Relaxed structures: P63/mmc BN(0001) on R-3m Ca2PI(10-14)

14 cells of BN(0001) on 2 of Ca2PI(10-14), with [1-100] along [1-210]; the film is strained by +1.5% and −1.0% in the plane and +0.6% along its normal. The learned potential PET-MAD placed the film on the substrate, for up to three pairs of terminations. DFT then relaxed up to 6 Å on each side of the interface, with the rest of the substrate held and the rest of the film rigid, and the same atoms of each slab alone.

The interface (84 B, 24 Ca, 12 I, 84 N and 12 P atoms), relaxed in r2SCAN+rVV10:
216
Lattice="4.289 0 0 0 17.7756 0 0 0 50.4" pbc="T T F"
I 2.144 3.005 7.304
I 2.144 11.893 7.304
Ca 0 5.642 7.351
P 2.145 7.388 7.438
Ca 0 14.529 7.351
P 2.145 16.276 7.438
Ca 0 0.368 7.661
Ca 0 9.256 7.661
Ca 2.144 7.644 10.262
Ca 2.144 16.531 10.262
P 0 0.621 10.492
I 4.288 5.045 10.522
P 0 9.509 10.492
I 4.288 13.932 10.522
Ca 2.145 2.474 10.698
Ca 2.145 11.362 10.698
Ca 0 0.82 13.316
Ca 0 9.708 13.316
P 2.145 2.679 13.56
I 2.145 7.122 13.56
P 2.145 11.566 13.56
I 2.145 16.01 13.56
Ca 0 4.537 13.804
Ca 0 13.425 13.804
Ca 2.145 2.89 16.4
Ca 2.145 11.778 16.4
I 0 0.304 16.644
P 0 4.748 16.644
I 0 9.192 16.644
P 0 13.636 16.644
Ca 2.145 6.607 16.888
Ca 2.145 15.494 16.888
Ca 0.004 4.965 19.499
Ca 0.005 13.852 19.501
I 2.15 2.389 19.712
P 2.15 6.818 19.725
I 2.149 11.274 19.715
P 2.151 15.706 19.726
Ca 0.006 8.678 19.966
Ca 0.008 17.566 19.963
Ca 2.159 7.06 22.552
Ca 2.158 15.955 22.55
P 0.019 0.042 22.799
P 0.015 8.922 22.806
Ca 2.167 1.804 22.926
I 0.006 4.429 22.874
Ca 2.158 10.682 22.93
I 0.014 13.314 22.881
N 2.75 2.205 26.398
B 4.19 17.442 26.45
N 0.609 0.937 26.48
B 2.043 0.929 26.461
B 4.191 2.202 26.451
N 0.607 3.474 26.47
B 2.043 3.478 26.456
N 2.751 4.745 26.475
B 4.189 4.746 26.469
N 0.607 6.015 26.471
B 2.042 6.016 26.475
N 2.75 7.284 26.454
B 4.189 7.288 26.469
N 0.609 8.553 26.506
B 2.041 8.553 26.471
N 2.751 9.824 26.454
B 4.192 9.819 26.455
N 0.61 11.095 26.456
B 2.046 11.092 26.478
N 2.755 12.362 26.463
B 4.194 12.366 26.474
N 0.612 13.633 26.501
B 2.046 13.634 26.473
N 2.756 14.902 26.452
B 4.195 14.903 26.474
N 0.61 16.172 26.469
B 2.046 16.175 26.472
N 2.754 17.442 26.475
B 0.62 0.957 29.746
N 2.058 0.955 29.745
B 2.765 2.224 29.746
N 4.202 2.228 29.745
B 0.621 3.497 29.746
N 2.058 3.495 29.744
B 2.766 4.765 29.748
N 4.204 4.766 29.749
B 2.765 17.461 29.748
B 0.621 6.037 29.753
N 2.058 6.034 29.75
B 2.765 7.304 29.754
N 4.202 7.306 29.756
B 0.621 8.576 29.754
N 2.058 8.573 29.756
B 2.765 9.843 29.755
N 4.202 9.846 29.758
B 0.62 11.115 29.756
N 2.057 11.113 29.753
B 2.765 12.383 29.755
N 4.202 12.385 29.754
B 0.619 13.655 29.754
N 2.057 13.653 29.753
B 2.765 14.922 29.753
N 4.202 14.925 29.753
B 0.619 16.195 29.751
N 2.057 16.192 29.75
N 4.202 17.464 29.75
N 0.55 0.958 33.041
B 1.987 0.958 33.041
N 2.695 2.227 33.041
B 4.132 2.227 33.041
N 0.55 3.497 33.041
B 1.987 3.497 33.041
N 2.695 4.766 33.041
B 4.132 4.767 33.041
N 0.55 6.036 33.041
B 1.987 6.036 33.041
N 2.695 7.306 33.041
B 4.132 7.306 33.041
N 0.55 8.576 33.041
B 1.987 8.576 33.041
N 2.695 9.845 33.041
B 4.132 9.845 33.041
N 0.55 11.115 33.041
B 1.987 11.115 33.041
N 2.695 12.385 33.041
B 4.132 12.385 33.041
N 0.55 13.654 33.041
B 1.987 13.655 33.041
N 2.695 14.924 33.041
B 4.132 14.924 33.041
N 0.55 16.194 33.041
B 1.987 16.194 33.041
N 2.695 17.463 33.041
B 4.132 17.463 33.041
B 0.551 0.959 36.296
N 1.988 0.959 36.297
B 2.695 2.228 36.296
N 4.132 2.228 36.297
B 0.551 3.498 36.296
N 1.988 3.498 36.297
B 2.695 4.768 36.296
N 4.132 4.768 36.297
B 0.551 6.037 36.296
N 1.988 6.037 36.297
B 2.695 7.307 36.296
N 4.132 7.307 36.297
B 0.551 8.577 36.296
N 1.988 8.577 36.297
B 2.695 9.846 36.296
N 4.132 9.846 36.297
B 0.551 11.116 36.296
N 1.988 11.116 36.297
B 2.695 12.386 36.296
N 4.132 12.386 36.297
B 0.551 13.655 36.296
N 1.988 13.655 36.297
B 2.695 14.925 36.296
N 4.132 14.925 36.297
B 0.551 16.195 36.296
N 1.988 16.195 36.297
B 2.695 17.465 36.296
N 4.132 17.464 36.297
N 0.547 0.946 39.659
B 1.985 0.947 39.658
N 2.692 2.216 39.659
B 4.129 2.216 39.658
N 0.547 3.486 39.659
B 1.985 3.486 39.658
N 2.692 4.755 39.659
B 4.129 4.756 39.658
N 0.547 6.025 39.659
B 1.985 6.026 39.658
N 2.692 7.295 39.659
B 4.129 7.295 39.658
N 0.547 8.565 39.659
B 1.985 8.565 39.658
N 2.692 9.834 39.659
B 4.129 9.835 39.658
N 0.547 11.104 39.659
B 1.985 11.104 39.658
N 2.692 12.374 39.659
B 4.129 12.374 39.658
N 0.547 13.643 39.659
B 1.985 13.644 39.658
N 2.692 14.913 39.659
B 4.129 14.913 39.658
N 0.547 16.183 39.659
B 1.985 16.183 39.658
N 2.692 17.452 39.659
B 4.129 17.453 39.658
B 0.566 0.952 43.01
N 2.002 0.952 43.01
B 2.71 2.222 43.01
N 4.147 2.222 43.01
B 0.566 3.492 43.01
N 2.002 3.492 43.01
B 2.71 4.761 43.01
N 4.147 4.761 43.01
B 0.566 6.031 43.01
N 2.002 6.031 43.01
B 2.71 7.301 43.01
N 4.147 7.301 43.01
B 0.566 8.57 43.01
N 2.002 8.57 43.01
B 2.71 9.84 43.01
N 4.147 9.84 43.01
B 0.566 11.11 43.01
N 2.002 11.11 43.01
B 2.71 12.38 43.01
N 4.147 12.379 43.01
B 0.566 13.649 43.01
N 2.002 13.649 43.01
B 2.71 14.919 43.01
N 4.147 14.919 43.01
B 0.566 16.189 43.01
N 2.002 16.188 43.01
B 2.71 17.458 43.01
N 4.147 17.458 43.01

The strained slab of P63/mmc BN(0001) alone (84 B and 84 N atoms), relaxed in r2SCAN+rVV10:
168
Lattice="4.289 0 0 0 17.7756 0 0 0 30.24" pbc="T T F"
N 0.585 0.957 6.781
B 2.022 0.957 6.781
N 2.73 2.227 6.781
B 4.167 2.227 6.781
N 0.586 3.497 6.781
B 2.023 3.497 6.781
N 2.73 4.766 6.781
B 4.168 4.766 6.781
N 0.586 6.036 6.781
B 2.023 6.036 6.781
N 2.73 7.306 6.781
B 4.167 7.306 6.781
N 0.585 8.575 6.781
B 2.023 8.575 6.781
N 2.73 9.845 6.781
B 4.167 9.845 6.781
N 0.586 11.114 6.781
B 2.023 11.115 6.781
N 2.731 12.384 6.781
B 4.168 12.384 6.781
N 0.586 13.654 6.781
B 2.024 13.654 6.781
N 2.73 14.924 6.781
B 4.168 14.923 6.781
N 0.585 16.194 6.781
B 2.022 16.193 6.781
N 2.729 17.463 6.781
B 4.167 17.463 6.781
B 0.592 0.963 10.117
N 2.029 0.963 10.117
B 2.737 2.233 10.117
N 4.174 2.233 10.117
B 0.592 3.502 10.117
N 2.029 3.502 10.117
B 2.737 4.772 10.117
N 4.174 4.772 10.117
B 0.593 6.042 10.117
N 2.03 6.042 10.117
B 2.737 7.312 10.117
N 4.174 7.311 10.117
B 0.592 8.581 10.117
N 2.029 8.581 10.117
B 2.737 9.851 10.117
N 4.174 9.851 10.117
B 0.592 11.121 10.117
N 2.029 11.12 10.117
B 2.737 12.39 10.117
N 4.174 12.39 10.117
B 0.593 13.66 10.117
N 2.03 13.66 10.117
B 2.737 14.93 10.117
N 4.174 14.929 10.117
B 0.592 16.199 10.117
N 2.029 16.199 10.117
B 2.737 17.469 10.117
N 4.174 17.469 10.117
N 0.585 0.966 13.49
B 2.022 0.966 13.49
N 2.729 2.236 13.49
B 4.166 2.236 13.49
N 0.585 3.505 13.49
B 2.022 3.505 13.49
N 2.729 4.775 13.49
B 4.166 4.775 13.49
N 0.585 6.045 13.49
B 2.022 6.045 13.49
N 2.729 7.314 13.49
B 4.166 7.315 13.49
N 0.585 8.584 13.49
B 2.022 8.584 13.49
N 2.729 9.854 13.49
B 4.166 9.854 13.49
N 0.585 11.123 13.49
B 2.022 11.124 13.49
N 2.729 12.393 13.49
B 4.166 12.393 13.49
N 0.585 13.663 13.49
B 2.022 13.663 13.49
N 2.729 14.932 13.49
B 4.166 14.932 13.49
N 0.585 16.202 13.49
B 2.022 16.202 13.49
N 2.729 17.472 13.49
B 4.166 17.472 13.49
B 0.585 0.967 16.745
N 2.022 0.967 16.745
B 2.73 2.237 16.745
N 4.167 2.237 16.745
B 0.585 3.506 16.745
N 2.022 3.506 16.745
B 2.73 4.776 16.745
N 4.167 4.776 16.745
B 0.585 6.046 16.745
N 2.022 6.046 16.745
B 2.73 7.316 16.745
N 4.167 7.315 16.745
B 0.585 8.585 16.745
N 2.022 8.585 16.745
B 2.73 9.855 16.745
N 4.167 9.855 16.745
B 0.585 11.124 16.745
N 2.022 11.124 16.745
B 2.73 12.394 16.745
N 4.167 12.394 16.745
B 0.585 13.664 16.745
N 2.022 13.664 16.745
B 2.73 14.934 16.745
N 4.167 14.934 16.745
B 0.585 16.203 16.745
N 2.022 16.203 16.745
B 2.73 17.473 16.745
N 4.167 17.473 16.745
N 0.582 0.955 20.108
B 2.019 0.955 20.107
N 2.726 2.224 20.108
B 4.163 2.225 20.107
N 0.582 3.494 20.108
B 2.019 3.494 20.107
N 2.726 4.764 20.108
B 4.163 4.764 20.107
N 0.582 6.034 20.108
B 2.019 6.034 20.107
N 2.726 7.303 20.108
B 4.163 7.304 20.107
N 0.582 8.573 20.108
B 2.019 8.573 20.107
N 2.726 9.843 20.108
B 4.163 9.843 20.107
N 0.582 11.112 20.108
B 2.019 11.113 20.107
N 2.726 12.382 20.108
B 4.163 12.382 20.107
N 0.582 13.652 20.108
B 2.019 13.652 20.107
N 2.726 14.921 20.108
B 4.163 14.922 20.107
N 0.582 16.191 20.108
B 2.019 16.191 20.107
N 2.726 17.461 20.108
B 4.163 17.461 20.107
B 0.6 0.961 23.459
N 2.037 0.961 23.459
B 2.745 2.231 23.459
N 4.181 2.23 23.459
B 0.6 3.5 23.459
N 2.037 3.5 23.459
B 2.745 4.77 23.459
N 4.181 4.77 23.459
B 0.6 6.04 23.459
N 2.037 6.039 23.459
B 2.745 7.309 23.459
N 4.181 7.309 23.459
B 0.6 8.579 23.459
N 2.037 8.579 23.459
B 2.745 9.848 23.459
N 4.181 9.848 23.459
B 0.6 11.118 23.459
N 2.037 11.118 23.459
B 2.745 12.388 23.459
N 4.181 12.388 23.459
B 0.6 13.658 23.459
N 2.037 13.657 23.459
B 2.745 14.927 23.459
N 4.181 14.927 23.459
B 0.6 16.197 23.459
N 2.037 16.197 23.459
B 2.745 17.467 23.459
N 4.181 17.466 23.459
